Relaxed surfaces of RbLi2SbBi2Se3S3 (C2/m)

Miller indices refer to the conventional cell with roughly a = 7.1 Å, b = 12.3 Å, c = 15.0 Å, beta = 98.0°. A slab's termination, or an adsorbate's site, needn't be the most stable one. Unless it was free, the lattice is the bulk crystal's, which may come from another functional.

A (001) slab (4 Bi, 4 Li, 2 Rb, 6 S, 2 Sb and 6 Se atoms), relaxed in r2SCAN+rVV10:
24
Lattice="7.0804 0 0 3.5402 6.1712 0 0 0 29.3407" pbc="T T F"
Li 3.745 1.853 8.141
Li 7.285 4.318 8.141
S 5.171 0 8.794
S 1.463 2.366 8.783
S 5.003 3.805 8.783
Bi 6.242 2.015 10.37
Bi 2.701 4.156 10.37
Sb 2.64 0 10.892
Se 3.843 1.972 12.159
Se 7.383 4.2 12.159
Se 0.443 0 12.324
Rb 1.54 2.179 14.67
Rb 5.081 3.992 14.67
Se 2.637 0 17.017
Se 6.318 1.972 17.182
Se 2.778 4.2 17.182
Sb 0.441 0 18.448
Bi 3.919 2.015 18.97
Bi 7.46 4.156 18.97
S 4.99 0 20.546
S 1.617 2.366 20.558
S 5.158 3.805 20.558
Li 6.416 1.853 21.2
Li 2.876 4.318 21.2

A (20-3) slab (16 Bi, 16 Li, 8 Rb, 24 S, 8 Sb and 24 Se atoms), relaxed in r2SCAN+rVV10 with the first 48 atoms held:
96
Lattice="12.3424 0 0 6.1712 17.209 0 0 0 26.5001" pbc="T T F"
Li 4.287 8.172 11.014
Li 8.055 8.172 11.014
Se 12.342 14.594 11.431
S 6.171 6.692 11.531
Se 8.138 14.475 11.492
Se 16.547 14.475 11.492
S 10.087 6.797 11.576
S 14.598 6.797 11.576
Bi 10.329 12.435 11.581
Bi 14.356 12.435 11.581
Rb 4.04 0 11.718
Rb 8.302 0 11.718
Sb 12.342 4.527 11.702
Sb 6.171 12.682 11.734
Se 1.967 2.734 11.944
Se 10.375 2.734 11.944
Bi 4.158 4.774 11.855
Bi 8.185 4.774 11.855
S 3.916 10.412 11.86
S 8.427 10.412 11.86
S 12.342 10.517 11.905
Se 6.171 2.615 12.005
Li 10.458 9.037 12.422
Li 14.226 9.037 12.422
Li 10.458 6.399 14.078
Li 14.226 6.399 14.078
Se 6.171 12.82 14.495
S 12.342 4.918 14.595
S 3.916 5.023 14.64
S 8.427 5.023 14.64
Bi 4.158 10.661 14.645
Bi 8.185 10.661 14.645
Se 10.375 12.701 14.556
Se 14.309 12.701 14.556
Sb 6.171 2.753 14.766
Sb 12.342 10.909 14.798
Rb 8.302 15.436 14.782
Rb 16.382 15.436 14.782
Bi 2.013 3.001 14.919
Bi 10.329 3.001 14.919
S 10.087 8.639 14.924
S 14.598 8.639 14.924
Se 4.204 0.961 15.008
Se 8.138 0.961 15.008
S 6.171 8.744 14.969
Se 12.342 0.842 15.069
Li 4.287 7.263 15.486
Li 8.055 7.263 15.486
Rb 2.231 1.875 8.472
Rb 10.112 1.875 8.472
S 12.342 8.4 8.488
Se 10.359 16.288 8.502
Se 14.325 16.288 8.502
Se 6.171 16.407 8.514
Li 10.557 9.953 8.606
Li 14.128 9.953 8.606
S 3.856 8.572 8.674
S 8.486 8.572 8.674
Bi 8.177 14.437 8.709
Bi 16.508 14.437 8.709
Sb 12.342 14.574 8.775
Se 4.262 4.586 8.942
Se 8.08 4.586 8.942
Sb 6.171 6.399 8.92
Bi 10.283 6.682 8.919
Bi 14.402 6.682 8.919
S 10.078 12.244 8.939
S 14.606 12.244 8.939
Se 12.342 4.381 9.011
S 6.171 12.371 8.992
Li 4.3 10.864 9.334
Li 8.042 10.864 9.334
Li 4.3 4.571 17.166
Li 8.042 4.571 17.166
S 6.171 3.064 17.508
Se 12.342 11.055 17.489
S 2.264 3.192 17.561
S 10.078 3.192 17.561
Bi 10.283 8.754 17.581
Bi 14.402 8.754 17.581
Sb 6.171 9.037 17.58
Se 4.262 10.849 17.558
Se 8.08 10.849 17.558
Sb 12.342 0.862 17.725
Bi 4.165 0.999 17.792
Bi 8.177 0.999 17.792
S 3.856 6.863 17.826
S 8.486 6.863 17.826
Li 10.557 5.482 17.894
Li 14.128 5.482 17.894
S 12.342 7.036 18.012
Rb 10.112 13.56 18.028
Rb 14.573 13.56 18.028
Se 12.342 16.237 17.986
Se 8.154 16.357 17.998
Se 16.531 16.357 17.998

A (11-3) slab (12 Bi, 12 Li, 6 Rb, 18 S, 6 Sb and 18 Se atoms), relaxed in r2SCAN+rVV10 with the first 24 atoms held:
72
Lattice="7.1145 0 0 -2.46 22.3694 0 0 0 27.7259" pbc="T T F"
Se 4.892 10.845 12.039
Sb -1.067 13.244 12.264
S 0.269 16.154 12.312
Rb 3.678 7.665 12.524
S -2.271 21.637 12.82
Bi 1.214 1.858 12.973
Se 2.358 4.584 13.001
Li 1.446 18.275 12.985
Se 1.19 12.306 13.343
Bi 2.543 14.976 13.419
Li 0.076 21.025 13.492
S 3.672 17.524 13.686
S 3.578 0.805 14.04
Li 4.715 19.674 14.234
Bi 4.707 3.353 14.307
Se 6.061 6.024 14.383
Li 5.804 0.055 14.74
Se 4.893 13.746 14.725
Bi -1.078 16.471 14.753
S -0.052 19.062 14.906
Rb 3.572 10.665 15.201
S -0.133 2.175 15.414
Sb 1.203 5.085 15.462
Se 2.358 7.484 15.687
Se 1.62 5.698 8.349
S 3.732 11.545 8.288
Sb 2.321 8.084 8.35
Rb 4.538 3.986 8.552
S 1.319 17.111 8.864
Se 5.88 0.213 8.97
Li 4.851 13.546 8.96
Bi 2.167 19.477 9.095
Se 4.741 7.708 9.275
Bi 5.743 10.326 9.427
S 0.039 12.974 9.588
S 4.49 18.826 9.957
Li 1.131 15.072 10.12
Li 3.339 16.734 10.147
Se 2.434 1.566 10.269
Bi -1.589 21.373 10.273
Bi 2.312 11.847 10.54
Se 1.295 9.092 10.61
Li -0.284 17.806 10.566
S 3.488 14.464 10.773
Rb 0 6.055 11.151
Sb 4.629 0.599 11.315
S 0.881 19.923 11.332
Se 5.867 2.93 11.651
Se 1.384 15.399 16.075
Sb 2.621 17.731 16.411
S 3.909 20.775 16.394
Rb 0.136 12.274 16.575
S 3.763 3.866 16.952
Se 5.956 9.237 17.116
Li 0.42 0.524 17.16
Bi 4.939 6.482 17.186
Se 4.817 16.763 17.457
Bi -0.735 19.325 17.453
Li 3.912 1.595 17.579
Li 6.119 3.258 17.606
S 0.301 21.872 17.769
S 0.097 5.355 18.138
Bi 1.508 8.003 18.299
Se 2.509 10.621 18.451
Bi 2.623 21.222 18.631
Li 2.4 4.783 18.766
Se 1.37 18.116 18.756
S 5.932 1.218 18.862
Rb 2.712 14.343 19.174
S 3.519 6.785 19.438
Sb 4.93 10.245 19.376
Se 5.631 12.631 19.377

A (001) slab (8 Bi, 8 Li, 4 Rb, 12 S, 4 Sb and 12 Se atoms), relaxed in r2SCAN+rVV10 with the first 28 atoms held:
48
Lattice="7.0804 0 0 3.5402 6.1712 0 0 0 45.688" pbc="T T F"
Li 1.163 1.884 14.67
Li 4.703 4.287 14.67
Li 3.917 1.884 16.124
Li 7.458 4.287 16.124
S 1.553 2.256 17.033
S 5.093 3.916 17.033
S 5.107 0 17.146
Bi 6.347 2.013 18.643
Bi 2.807 4.158 18.643
Sb 2.799 0 18.935
Se 0.478 0 20.437
Se 3.906 1.967 20.364
Se 7.447 4.204 20.364
Rb 1.54 2.131 22.844
Rb 5.081 4.04 22.844
Se 2.602 0 25.251
Se 6.255 1.967 25.324
Se 2.714 4.204 25.324
Sb 0.282 0 26.753
Bi 3.814 2.013 27.045
Bi 7.354 4.158 27.045
S 5.054 0 28.542
S 1.527 2.256 28.655
S 5.068 3.916 28.655
Li 6.244 1.884 29.564
Li 2.703 4.287 29.564
Li 1.917 1.884 31.018
Li 5.458 4.287 31.018
Rb 7.073 3.968 8.274
Se 4.582 0.034 10.339
Se 1.198 1.944 10.437
Se 4.676 4.208 10.423
Sb 5.823 6.149 11.842
Bi 5.818 2.01 12.151
Bi 9.341 4.167 12.156
S 7.022 0.002 13.656
S 3.525 2.271 13.76
S 7.062 3.907 13.761
S 6.639 2.264 31.927
S 3.096 3.9 31.928
S 6.679 6.169 32.032
Bi 4.36 2.004 33.532
Bi 7.883 4.162 33.537
Sb 0.798 0.022 33.846
Se 1.945 1.963 35.265
Se 5.423 4.227 35.251
Se 9.119 6.137 35.349
Rb 6.628 2.203 37.414
